Relaxed structures from a DFT study of these cases:
- H2 adsorbed on TiN(111), with a full layer of O in the places of the next N, and H on one O in three, carrying the product of O-H* + RuCp2 → O-Ru(C5H5)* + CpH
- the reaction Ru(C5H5)* + H2 → RuH(C5H5)* + H* (with that H on an atom that held the fragment) on TiN(111), with a full layer of O in the places of the next N, and H on one O in three, carrying the product of O-H* + RuCp2 → O-Ru(C5H5)* + CpH
- the reaction Ru(C5H5)* + H2 → RuH* + CpH on TiN(111), with a full layer of O in the places of the next N, and H on one O in three, carrying the product of O-H* + RuCp2 → O-Ru(C5H5)* + CpH

They can include metastable forms and reference structures, such as a clean host or a free molecule. Learned potentials proposed many of the starting structures, and made any amorphous part.

A slab (C5H8N36O24RuTi48), relaxed in r2SCAN+rVV10 with the first 48 atoms held:
122
Lattice="10.3475 0 0 -5.1737 8.9612 0 0 0 27.5" pbc="T T F"
O 1.725 0 6
O 6.898 0 6
O -0.862 1.494 6
O 4.312 1.494 6
O 1.725 2.987 6
O 6.898 2.987 6
O -0.862 4.481 6
O 4.312 4.481 6
O -3.449 5.974 6
O 1.725 5.974 6
O -0.862 7.468 6
O 4.312 7.468 6
Ti 3.449 0 6.95
Ti 8.623 0 6.95
Ti 0.862 1.494 6.95
Ti 6.036 1.494 6.95
Ti -1.725 2.987 6.95
Ti 3.449 2.987 6.95
Ti 0.862 4.481 6.95
Ti 6.036 4.481 6.95
Ti -1.725 5.974 6.95
Ti 3.449 5.974 6.95
Ti -4.312 7.468 6.95
Ti 0.862 7.468 6.95
N 0 0 8.17
N 5.174 0 8.17
N 2.587 1.494 8.17
N 7.761 1.494 8.17
N 0 2.987 8.17
N 5.174 2.987 8.17
N -2.587 4.481 8.17
N 2.587 4.481 8.17
N 0 5.974 8.17
N 5.174 5.974 8.17
N -2.587 7.468 8.17
N 2.587 7.468 8.17
Ti 1.725 0 9.389
Ti 6.898 0 9.389
Ti -0.862 1.494 9.389
Ti 4.312 1.494 9.389
Ti 1.725 2.987 9.389
Ti 6.898 2.987 9.389
Ti -0.862 4.481 9.389
Ti 4.312 4.481 9.389
Ti -3.449 5.974 9.389
Ti 1.725 5.974 9.389
Ti -0.862 7.468 9.389
Ti 4.312 7.468 9.389
N 3.45 0.002 10.615
N 0.859 1.496 10.62
N 6.036 1.491 10.609
N -1.722 2.984 10.61
N 3.447 2.986 10.609
N 0.857 4.475 10.615
N 6.034 4.478 10.605
N -1.724 5.983 10.609
N 3.445 5.975 10.61
N -4.304 7.473 10.609
N 0.866 7.466 10.62
N 3.447 8.954 10.615
Ti 5.179 0.001 11.841
Ti 2.585 1.499 11.841
Ti 7.765 1.487 11.834
Ti 5.167 2.975 11.834
Ti -2.573 4.487 11.813
Ti 2.578 4.481 11.835
Ti -0.008 5.968 11.848
Ti 5.172 5.99 11.814
Ti 5.173 8.951 11.848
Ti -0.018 2.989 11.856
Ti -2.581 7.477 11.85
Ti 2.598 7.452 11.855
N 6.897 2.967 13.028
N 4.295 4.47 13.029
N -3.441 5.988 13.042
N 6.896 0.003 13.081
N -0.853 1.503 13.072
N 4.316 1.502 13.074
N 1.728 2.987 13.081
N -0.852 4.467 13.074
N 1.728 5.987 13.073
N -0.88 7.464 13.075
N 4.294 7.469 13.074
N -3.444 8.944 13.075
Ti 6.04 4.487 14.134
Ti 8.545 2.991 14.237
Ti -1.692 5.896 14.247
Ti 3.491 5.909 14.238
Ti 5.952 7.457 14.248
Ti 3.487 0.066 14.257
Ti 8.649 0.085 14.258
Ti 0.903 1.421 14.25
Ti 6.031 1.481 14.314
Ti 3.44 2.976 14.312
Ti 0.923 4.545 14.259
Ti 0.778 7.466 14.251
O 5.18 0.002 15.277
O 2.586 1.5 15.278
O 7.753 1.504 15.277
O 5.211 3.051 15.303
O 2.6 4.479 15.278
O 7.69 4.48 15.315
O 5.208 5.913 15.314
O -0.009 5.968 15.272
O 5.172 8.951 15.272
O -0.006 2.986 15.384
O -2.595 7.453 15.382
O 2.589 7.463 15.384
H -0.009 2.971 16.346
H -2.622 7.409 16.344
H 2.579 7.463 16.346
Ru 6.026 4.458 16.789
H 4.408 2.733 18.302
H 7.086 2.349 18.408
C 5.152 3.504 18.437
C 6.576 3.298 18.463
C 7.186 4.598 18.535
H -2.099 4.796 18.515
C 4.888 4.907 18.504
H 3.912 5.368 18.478
C 6.158 5.593 18.572
H 6.302 6.661 18.641

A slab (C5H10N36O24RuTi48), relaxed in r2SCAN+rVV10 with the first 48 atoms held:
124
Lattice="10.3475 0 0 -5.1737 8.9612 0 0 0 27.5" pbc="T T F"
O 1.725 0 6
O 6.898 0 6
O -0.862 1.494 6
O 4.312 1.494 6
O 1.725 2.987 6
O 6.898 2.987 6
O -0.862 4.481 6
O 4.312 4.481 6
O -3.449 5.974 6
O 1.725 5.974 6
O -0.862 7.468 6
O 4.312 7.468 6
Ti 3.449 0 6.95
Ti 8.623 0 6.95
Ti 0.862 1.494 6.95
Ti 6.036 1.494 6.95
Ti -1.725 2.987 6.95
Ti 3.449 2.987 6.95
Ti 0.862 4.481 6.95
Ti 6.036 4.481 6.95
Ti -1.725 5.974 6.95
Ti 3.449 5.974 6.95
Ti -4.312 7.468 6.95
Ti 0.862 7.468 6.95
N 0 0 8.17
N 5.174 0 8.17
N 2.587 1.494 8.17
N 7.761 1.494 8.17
N 0 2.987 8.17
N 5.174 2.987 8.17
N -2.587 4.481 8.17
N 2.587 4.481 8.17
N 0 5.974 8.17
N 5.174 5.974 8.17
N -2.587 7.468 8.17
N 2.587 7.468 8.17
Ti 1.725 0 9.389
Ti 6.898 0 9.389
Ti -0.862 1.494 9.389
Ti 4.312 1.494 9.389
Ti 1.725 2.987 9.389
Ti 6.898 2.987 9.389
Ti -0.862 4.481 9.389
Ti 4.312 4.481 9.389
Ti -3.449 5.974 9.389
Ti 1.725 5.974 9.389
Ti -0.862 7.468 9.389
Ti 4.312 7.468 9.389
N 3.45 0.002 10.615
N 0.859 1.496 10.62
N 6.036 1.491 10.609
N -1.722 2.983 10.61
N 3.447 2.986 10.609
N 0.857 4.475 10.615
N 6.035 4.478 10.605
N -1.723 5.983 10.609
N 3.445 5.975 10.61
N -4.304 7.473 10.609
N 0.867 7.466 10.62
N 3.447 8.954 10.615
Ti 5.179 0.002 11.841
Ti 2.585 1.499 11.841
Ti 7.765 1.486 11.835
Ti 5.167 2.974 11.834
Ti -2.572 4.487 11.813
Ti 2.579 4.48 11.835
Ti -0.008 5.969 11.849
Ti 5.172 5.99 11.813
Ti -2.582 7.477 11.85
Ti 5.173 8.952 11.849
Ti -0.018 2.989 11.855
Ti 2.597 7.452 11.855
N 6.897 2.967 13.029
N 4.295 4.47 13.029
N -3.441 5.988 13.041
N 6.896 0.003 13.081
N -0.853 1.503 13.073
N 4.317 1.503 13.073
N 1.728 2.987 13.081
N -0.853 4.467 13.074
N 1.728 5.987 13.072
N -0.879 7.463 13.074
N 4.294 7.469 13.074
N -3.445 8.944 13.074
Ti 6.039 4.487 14.134
Ti 0.903 1.421 14.25
Ti 8.546 2.991 14.238
Ti -1.692 5.897 14.249
Ti 3.491 5.909 14.237
Ti 5.953 7.458 14.247
Ti 3.487 0.064 14.252
Ti 8.649 0.085 14.259
Ti 6.031 1.481 14.315
Ti 3.442 2.977 14.313
Ti 0.923 4.546 14.259
Ti 0.778 7.467 14.251
O 5.178 0.002 15.278
O 2.586 1.498 15.28
O 7.753 1.504 15.278
O 5.21 3.051 15.306
O 2.6 4.479 15.277
O 7.691 4.479 15.313
O 5.208 5.914 15.312
O -0.008 5.968 15.272
O 5.174 8.951 15.273
O -0.005 2.986 15.384
O -2.595 7.454 15.38
O 2.589 7.462 15.384
H -0.006 2.976 16.346
H -2.614 7.44 16.343
H 2.576 7.45 16.346
Ru 6.026 4.467 16.789
H 2.577 0.412 17.551
H 2.585 0.025 18.19
H 5.121 2.302 18.325
H 3.686 4.589 18.436
H 7.736 2.917 18.476
C 5.527 3.296 18.451
C 6.919 3.622 18.5
C 4.761 4.511 18.476
C 7.026 5.062 18.55
C 5.702 5.601 18.529
H 5.452 6.652 18.507
H -2.402 5.628 18.58

A slab (C5H8N36O24RuTi48), relaxed in r2SCAN+rVV10 with the first 48 atoms held:
122
Lattice="10.3475 0 0 -5.1737 8.9612 0 0 0 27.5" pbc="T T F"
O 1.725 0 6
O 6.898 0 6
O -0.862 1.494 6
O 4.312 1.494 6
O 1.725 2.987 6
O 6.898 2.987 6
O -0.862 4.481 6
O 4.312 4.481 6
O -3.449 5.974 6
O 1.725 5.974 6
O -0.862 7.468 6
O 4.312 7.468 6
Ti 3.449 0 6.95
Ti 8.623 0 6.95
Ti 0.862 1.494 6.95
Ti 6.036 1.494 6.95
Ti -1.725 2.987 6.95
Ti 3.449 2.987 6.95
Ti 0.862 4.481 6.95
Ti 6.036 4.481 6.95
Ti -1.725 5.974 6.95
Ti 3.449 5.974 6.95
Ti -4.312 7.468 6.95
Ti 0.862 7.468 6.95
N 0 0 8.17
N 5.174 0 8.17
N 2.587 1.494 8.17
N 7.761 1.494 8.17
N 0 2.987 8.17
N 5.174 2.987 8.17
N -2.587 4.481 8.17
N 2.587 4.481 8.17
N 0 5.974 8.17
N 5.174 5.974 8.17
N -2.587 7.468 8.17
N 2.587 7.468 8.17
Ti 1.725 0 9.389
Ti 6.898 0 9.389
Ti -0.862 1.494 9.389
Ti 4.312 1.494 9.389
Ti 1.725 2.987 9.389
Ti 6.898 2.987 9.389
Ti -0.862 4.481 9.389
Ti 4.312 4.481 9.389
Ti -3.449 5.974 9.389
Ti 1.725 5.974 9.389
Ti -0.862 7.468 9.389
Ti 4.312 7.468 9.389
N 3.45 0.001 10.615
N 0.859 1.496 10.62
N 6.036 1.491 10.609
N -1.722 2.983 10.61
N 3.447 2.986 10.609
N 0.857 4.475 10.615
N 6.035 4.478 10.605
N -1.724 5.983 10.609
N 3.445 5.975 10.61
N -4.304 7.473 10.609
N 0.867 7.466 10.62
N 3.447 8.954 10.615
Ti 5.179 0.001 11.841
Ti 2.585 1.498 11.84
Ti 7.765 1.487 11.835
Ti 5.167 2.974 11.834
Ti -2.572 4.487 11.813
Ti 2.579 4.481 11.834
Ti -0.009 5.969 11.848
Ti 5.172 5.99 11.813
Ti 5.173 8.952 11.848
Ti -0.019 2.988 11.855
Ti -2.581 7.477 11.85
Ti 2.598 7.452 11.855
N 6.898 2.967 13.029
N 4.295 4.47 13.028
N -3.441 5.988 13.042
N 6.896 0.003 13.081
N -0.853 1.503 13.073
N 4.316 1.502 13.074
N 1.728 2.987 13.08
N -0.853 4.466 13.074
N 1.728 5.987 13.072
N -0.88 7.463 13.075
N 4.294 7.469 13.074
N -3.444 8.944 13.075
Ti 6.04 4.487 14.133
Ti 8.545 2.991 14.24
Ti -1.692 5.896 14.248
Ti 3.491 5.909 14.237
Ti 5.952 7.458 14.247
Ti 3.487 0.065 14.256
Ti 8.649 0.085 14.259
Ti 0.904 1.42 14.251
Ti 6.031 1.48 14.314
Ti 3.441 2.976 14.313
Ti 0.923 4.546 14.258
Ti 0.778 7.466 14.25
O 5.179 0.002 15.277
O 2.586 1.5 15.277
O 7.753 1.504 15.278
O 5.21 3.05 15.304
O 2.6 4.479 15.277
O 7.689 4.48 15.316
O 5.207 5.913 15.312
O -0.008 5.968 15.272
O 5.173 8.951 15.272
O -0.003 2.987 15.384
O -2.595 7.453 15.383
O 2.589 7.462 15.384
H 0.006 2.981 16.346
H -2.619 7.415 16.345
H 2.579 7.457 16.346
Ru 6.015 4.46 16.789
H 4.739 2.471 18.289
C 5.313 3.375 18.433
H 3.726 4.961 18.428
H 7.426 2.614 18.466
C 6.744 3.449 18.492
C 4.772 4.701 18.473
C 5.888 5.615 18.548
C 7.094 4.847 18.556
H -2.25 5.247 18.571
H 5.821 6.693 18.565

A slab (C5H10N36O24RuTi48), relaxed in r2SCAN+rVV10 with the first 48 atoms held:
124
Lattice="10.3475 0 0 -5.1737 8.9612 0 0 0 27.5" pbc="T T F"
O 1.725 0 6
O 6.898 0 6
O -0.862 1.494 6
O 4.312 1.494 6
O 1.725 2.987 6
O 6.898 2.987 6
O -0.862 4.481 6
O 4.312 4.481 6
O -3.449 5.974 6
O 1.725 5.974 6
O -0.862 7.468 6
O 4.312 7.468 6
Ti 3.449 0 6.95
Ti 8.623 0 6.95
Ti 0.862 1.494 6.95
Ti 6.036 1.494 6.95
Ti -1.725 2.987 6.95
Ti 3.449 2.987 6.95
Ti 0.862 4.481 6.95
Ti 6.036 4.481 6.95
Ti -1.725 5.974 6.95
Ti 3.449 5.974 6.95
Ti -4.312 7.468 6.95
Ti 0.862 7.468 6.95
N 0 0 8.17
N 5.174 0 8.17
N 2.587 1.494 8.17
N 7.761 1.494 8.17
N 0 2.987 8.17
N 5.174 2.987 8.17
N -2.587 4.481 8.17
N 2.587 4.481 8.17
N 0 5.974 8.17
N 5.174 5.974 8.17
N -2.587 7.468 8.17
N 2.587 7.468 8.17
Ti 1.725 0 9.389
Ti 6.898 0 9.389
Ti -0.862 1.494 9.389
Ti 4.312 1.494 9.389
Ti 1.725 2.987 9.389
Ti 6.898 2.987 9.389
Ti -0.862 4.481 9.389
Ti 4.312 4.481 9.389
Ti -3.449 5.974 9.389
Ti 1.725 5.974 9.389
Ti -0.862 7.468 9.389
Ti 4.312 7.468 9.389
N 3.45 0.002 10.615
N 0.859 1.496 10.62
N 6.036 1.491 10.609
N -1.722 2.984 10.61
N 3.447 2.986 10.609
N 0.857 4.475 10.615
N 6.034 4.478 10.605
N -1.724 5.983 10.609
N 3.445 5.975 10.61
N -4.304 7.473 10.609
N 0.867 7.466 10.62
N 3.447 8.954 10.615
Ti 5.179 0.002 11.841
Ti 2.585 1.498 11.841
Ti 7.766 1.487 11.834
Ti 5.167 2.974 11.834
Ti -2.573 4.487 11.813
Ti 2.578 4.481 11.834
Ti -0.008 5.969 11.848
Ti 5.172 5.99 11.814
Ti -2.582 7.477 11.85
Ti 5.173 8.951 11.849
Ti -0.018 2.989 11.855
Ti 2.598 7.452 11.855
N 6.897 2.967 13.029
N 4.295 4.47 13.029
N -3.441 5.988 13.041
N 6.895 0.003 13.08
N -0.853 1.503 13.072
N 4.317 1.502 13.074
N 1.728 2.986 13.081
N -0.853 4.466 13.074
N 1.728 5.987 13.072
N -0.879 7.464 13.075
N 4.294 7.468 13.074
N -3.444 8.944 13.075
Ti 6.039 4.487 14.134
Ti 8.546 2.99 14.237
Ti -1.692 5.897 14.247
Ti 3.491 5.91 14.239
Ti 5.952 7.457 14.247
Ti 3.487 0.065 14.256
Ti 8.647 0.084 14.255
Ti 0.903 1.42 14.251
Ti 6.032 1.481 14.315
Ti 3.441 2.976 14.313
Ti 0.923 4.545 14.259
Ti 0.779 7.466 14.252
O 5.179 0.002 15.276
O 2.586 1.499 15.277
O 7.754 1.503 15.277
O 5.211 3.051 15.304
O 2.601 4.479 15.277
O 7.691 4.48 15.314
O 5.207 5.914 15.314
O -0.009 5.968 15.272
O 5.172 8.95 15.275
O -0.006 2.986 15.385
O -2.595 7.453 15.383
O 2.588 7.462 15.382
H -0.008 2.975 16.347
H -2.618 7.413 16.345
H 2.59 7.468 16.344
Ru 6.029 4.457 16.789
H 4.217 8.476 17.539
H 3.873 8.3 18.179
H 4.531 2.633 18.301
H 7.225 2.422 18.408
C 5.223 3.452 18.438
C 6.656 3.337 18.462
C 7.183 4.675 18.532
C 4.866 4.835 18.506
H -2.118 4.942 18.512
H 3.863 5.231 18.483
C 6.091 5.599 18.566
H 6.164 6.675 18.619

A slab (C5H10N36O24RuTi48), relaxed in r2SCAN+rVV10 with the first 48 atoms held:
124
Lattice="10.3475 0 0 -5.1737 8.9612 0 0 0 27.5" pbc="T T F"
O 1.725 0 6
O 6.898 0 6
O -0.862 1.494 6
O 4.312 1.494 6
O 1.725 2.987 6
O 6.898 2.987 6
O -0.862 4.481 6
O 4.312 4.481 6
O -3.449 5.974 6
O 1.725 5.974 6
O -0.862 7.468 6
O 4.312 7.468 6
Ti 3.449 0 6.95
Ti 8.623 0 6.95
Ti 0.862 1.494 6.95
Ti 6.036 1.494 6.95
Ti -1.725 2.987 6.95
Ti 3.449 2.987 6.95
Ti 0.862 4.481 6.95
Ti 6.036 4.481 6.95
Ti -1.725 5.974 6.95
Ti 3.449 5.974 6.95
Ti -4.312 7.468 6.95
Ti 0.862 7.468 6.95
N 0 0 8.17
N 5.174 0 8.17
N 2.587 1.494 8.17
N 7.761 1.494 8.17
N 0 2.987 8.17
N 5.174 2.987 8.17
N -2.587 4.481 8.17
N 2.587 4.481 8.17
N 0 5.974 8.17
N 5.174 5.974 8.17
N -2.587 7.468 8.17
N 2.587 7.468 8.17
Ti 1.725 0 9.389
Ti 6.898 0 9.389
Ti -0.862 1.494 9.389
Ti 4.312 1.494 9.389
Ti 1.725 2.987 9.389
Ti 6.898 2.987 9.389
Ti -0.862 4.481 9.389
Ti 4.312 4.481 9.389
Ti -3.449 5.974 9.389
Ti 1.725 5.974 9.389
Ti -0.862 7.468 9.389
Ti 4.312 7.468 9.389
N 3.45 0.001 10.615
N 0.859 1.496 10.62
N 6.036 1.491 10.609
N -1.722 2.984 10.61
N 3.447 2.986 10.609
N 0.857 4.475 10.615
N 6.035 4.478 10.605
N -1.723 5.983 10.609
N 3.445 5.975 10.61
N -4.304 7.473 10.609
N 0.867 7.466 10.62
N 3.447 8.954 10.615
Ti 5.179 0.001 11.841
Ti 2.585 1.498 11.84
Ti 7.765 1.486 11.835
Ti 5.166 2.974 11.834
Ti -2.572 4.487 11.813
Ti 2.579 4.481 11.835
Ti -0.008 5.969 11.848
Ti 5.172 5.99 11.813
Ti 5.173 8.951 11.848
Ti -0.019 2.988 11.855
Ti -2.581 7.477 11.85
Ti 2.598 7.452 11.855
N 6.897 2.967 13.029
N 4.295 4.47 13.029
N -3.441 5.988 13.041
N 6.896 0.003 13.081
N -0.853 1.503 13.072
N 4.316 1.502 13.074
N 1.729 2.987 13.08
N -0.853 4.467 13.074
N 1.729 5.987 13.072
N -0.88 7.463 13.075
N 4.294 7.469 13.074
N -3.444 8.944 13.074
Ti 6.039 4.488 14.133
Ti 0.904 1.421 14.248
Ti 8.546 2.991 14.238
Ti -1.692 5.896 14.249
Ti 3.492 5.909 14.238
Ti 5.954 7.456 14.245
Ti 3.487 0.064 14.257
Ti 8.649 0.085 14.258
Ti 6.031 1.481 14.314
Ti 3.441 2.976 14.315
Ti 0.923 4.546 14.258
Ti 0.779 7.467 14.25
O 5.18 0.002 15.277
O 2.584 1.499 15.276
O 7.752 1.505 15.278
O 5.21 3.05 15.303
O 2.6 4.479 15.277
O 7.691 4.479 15.314
O 5.209 5.913 15.315
O -0.008 5.968 15.271
O 5.174 8.951 15.274
O -0.005 2.986 15.384
O -2.595 7.453 15.381
O 2.589 7.462 15.384
H -0.001 2.976 16.346
H -2.631 7.419 16.343
H 2.575 7.455 16.346
Ru 6.021 4.46 16.789
H -4.024 8.828 17.498
H -3.681 8.714 18.152
H 5.478 2.158 18.308
C 5.707 3.206 18.438
H 3.672 4.177 18.393
H 7.943 3.211 18.483
C 7.018 3.767 18.508
C 4.745 4.277 18.456
C 5.486 5.506 18.528
H 5.063 6.499 18.497
C 6.886 5.204 18.571
H -2.654 5.917 18.647

A slab (C5H8N36O24RuTi48), relaxed in r2SCAN+rVV10 with the first 48 atoms held:
122
Lattice="10.3475 0 0 -5.1737 8.9612 0 0 0 27.5" pbc="T T F"
O 1.725 0 6
O 6.898 0 6
O -0.862 1.494 6
O 4.312 1.494 6
O 1.725 2.987 6
O 6.898 2.987 6
O -0.862 4.481 6
O 4.312 4.481 6
O -3.449 5.974 6
O 1.725 5.974 6
O -0.862 7.468 6
O 4.312 7.468 6
Ti 3.449 0 6.95
Ti 8.623 0 6.95
Ti 0.862 1.494 6.95
Ti 6.036 1.494 6.95
Ti -1.725 2.987 6.95
Ti 3.449 2.987 6.95
Ti 0.862 4.481 6.95
Ti 6.036 4.481 6.95
Ti -1.725 5.974 6.95
Ti 3.449 5.974 6.95
Ti -4.312 7.468 6.95
Ti 0.862 7.468 6.95
N 0 0 8.17
N 5.174 0 8.17
N 2.587 1.494 8.17
N 7.761 1.494 8.17
N 0 2.987 8.17
N 5.174 2.987 8.17
N -2.587 4.481 8.17
N 2.587 4.481 8.17
N 0 5.974 8.17
N 5.174 5.974 8.17
N -2.587 7.468 8.17
N 2.587 7.468 8.17
Ti 1.725 0 9.389
Ti 6.898 0 9.389
Ti -0.862 1.494 9.389
Ti 4.312 1.494 9.389
Ti 1.725 2.987 9.389
Ti 6.898 2.987 9.389
Ti -0.862 4.481 9.389
Ti 4.312 4.481 9.389
Ti -3.449 5.974 9.389
Ti 1.725 5.974 9.389
Ti -0.862 7.468 9.389
Ti 4.312 7.468 9.389
N 3.45 0.002 10.615
N 0.859 1.496 10.619
N 6.036 1.491 10.609
N -1.722 2.983 10.61
N 3.447 2.986 10.609
N 0.857 4.475 10.615
N 6.035 4.478 10.605
N -1.723 5.983 10.609
N 3.445 5.975 10.61
N -4.304 7.473 10.609
N 0.867 7.466 10.619
N 3.447 8.954 10.615
Ti 5.179 0.001 11.84
Ti 2.585 1.499 11.84
Ti 7.765 1.487 11.834
Ti 5.167 2.975 11.834
Ti -2.571 4.486 11.813
Ti 2.579 4.481 11.834
Ti -0.008 5.969 11.849
Ti 5.171 5.99 11.813
Ti 5.173 8.951 11.849
Ti -0.019 2.989 11.855
Ti -2.581 7.477 11.85
Ti 2.598 7.453 11.855
N 6.898 2.967 13.029
N 4.295 4.47 13.029
N -3.441 5.989 13.04
N 6.896 0.003 13.081
N -0.853 1.503 13.072
N 4.316 1.502 13.074
N 1.728 2.987 13.08
N -0.852 4.466 13.074
N 1.729 5.987 13.072
N -0.88 7.464 13.075
N 4.294 7.469 13.074
N -3.443 8.944 13.076
Ti 6.04 4.487 14.131
Ti 0.904 1.42 14.25
Ti 8.546 2.991 14.237
Ti -1.691 5.897 14.247
Ti 3.491 5.91 14.237
Ti 0.778 7.467 14.25
Ti 5.952 7.458 14.247
Ti 3.487 0.065 14.259
Ti 8.649 0.086 14.259
Ti 6.032 1.482 14.314
Ti 3.441 2.977 14.314
Ti 0.924 4.546 14.258
O 5.181 0.002 15.278
O 2.586 1.501 15.277
O 7.753 1.505 15.279
O 5.211 3.052 15.303
O 2.601 4.479 15.278
O 7.69 4.48 15.315
O 5.209 5.913 15.315
O -0.008 5.968 15.271
O 5.173 8.951 15.271
O -0.005 2.986 15.384
O -2.597 7.45 15.382
O 2.588 7.463 15.384
H -0.001 2.969 16.345
H -2.634 7.385 16.342
H 2.571 7.456 16.346
Ru 6.023 4.461 16.789
H 6.115 2.086 18.33
H 3.825 3.551 18.34
C 6.045 3.158 18.437
C 4.828 3.936 18.438
H -2.158 3.792 18.491
C 7.145 4.066 18.52
C 5.199 5.315 18.52
H 4.516 6.152 18.486
C 6.633 5.411 18.586
H -3.136 6.314 18.708

A slab (H4N36O24RuTi48), relaxed in r2SCAN+rVV10 with the first 48 atoms held:
113
Lattice="10.3475 0 0 -5.1737 8.9612 0 0 0 27.5" pbc="T T F"
O 1.725 0 6
O 6.898 0 6
O -0.862 1.494 6
O 4.312 1.494 6
O 1.725 2.987 6
O 6.898 2.987 6
O -0.862 4.481 6
O 4.312 4.481 6
O -3.449 5.974 6
O 1.725 5.974 6
O -0.862 7.468 6
O 4.312 7.468 6
Ti 3.449 0 6.95
Ti 8.623 0 6.95
Ti 0.862 1.494 6.95
Ti 6.036 1.494 6.95
Ti -1.725 2.987 6.95
Ti 3.449 2.987 6.95
Ti 0.862 4.481 6.95
Ti 6.036 4.481 6.95
Ti -1.725 5.974 6.95
Ti 3.449 5.974 6.95
Ti -4.312 7.468 6.95
Ti 0.862 7.468 6.95
N 0 0 8.17
N 5.174 0 8.17
N 2.587 1.494 8.17
N 7.761 1.494 8.17
N 0 2.987 8.17
N 5.174 2.987 8.17
N -2.587 4.481 8.17
N 2.587 4.481 8.17
N 0 5.974 8.17
N 5.174 5.974 8.17
N -2.587 7.468 8.17
N 2.587 7.468 8.17
Ti 1.725 0 9.389
Ti 6.898 0 9.389
Ti -0.862 1.494 9.389
Ti 4.312 1.494 9.389
Ti 1.725 2.987 9.389
Ti 6.898 2.987 9.389
Ti -0.862 4.481 9.389
Ti 4.312 4.481 9.389
Ti -3.449 5.974 9.389
Ti 1.725 5.974 9.389
Ti -0.862 7.468 9.389
Ti 4.312 7.468 9.389
N 3.451 0.002 10.613
N 0.859 1.495 10.618
N 6.035 1.491 10.609
N -1.724 2.984 10.61
N 3.448 2.985 10.609
N 0.857 4.476 10.613
N 6.034 4.478 10.609
N -1.726 5.983 10.609
N 3.446 5.973 10.61
N -4.303 7.471 10.61
N 0.866 7.465 10.618
N 3.448 8.954 10.613
Ti 5.18 0.001 11.836
Ti 2.585 1.5 11.836
Ti 7.763 1.485 11.827
Ti 5.164 2.97 11.828
Ti -2.573 4.486 11.813
Ti 2.579 4.479 11.828
Ti -0.012 5.968 11.848
Ti 5.171 5.989 11.813
Ti 5.175 8.948 11.848
Ti -0.019 2.987 11.852
Ti -2.582 7.476 11.852
Ti 2.597 7.452 11.852
N 6.892 2.978 13.042
N 4.307 4.47 13.042
N 6.895 0.004 13.076
N -0.854 1.505 13.065
N 4.313 1.497 13.077
N 1.73 2.986 13.075
N -0.847 4.465 13.065
N -3.447 5.978 13.053
N 1.73 5.987 13.065
N -0.878 7.467 13.07
N 4.29 7.473 13.065
N -3.442 8.947 13.069
Ti 0.905 1.421 14.247
Ti 8.566 2.991 14.239
Ti 6.039 4.485 14.179
Ti -1.678 5.898 14.248
Ti 3.481 5.927 14.239
Ti 0.778 7.467 14.248
Ti 5.946 7.471 14.248
Ti 3.48 0.054 14.269
Ti 8.642 0.087 14.251
Ti 6.028 1.484 14.322
Ti 3.445 2.975 14.322
Ti 0.928 4.54 14.251
O 10.339 0.002 15.26
O 2.583 1.498 15.268
O 7.749 1.504 15.27
O 5.186 3.009 15.31
O -2.567 4.467 15.34
O 2.602 4.476 15.27
O 0.006 5.968 15.26
O 5.152 5.984 15.34
O 0.006 8.96 15.268
O 0.008 2.983 15.381
O -2.602 7.441 15.367
O 2.58 7.473 15.381
H 0.012 2.979 16.344
H -2.719 7.239 16.312
H 2.578 7.474 16.344
Ru 6.144 4.668 16.573
H 6.846 5.884 17.346
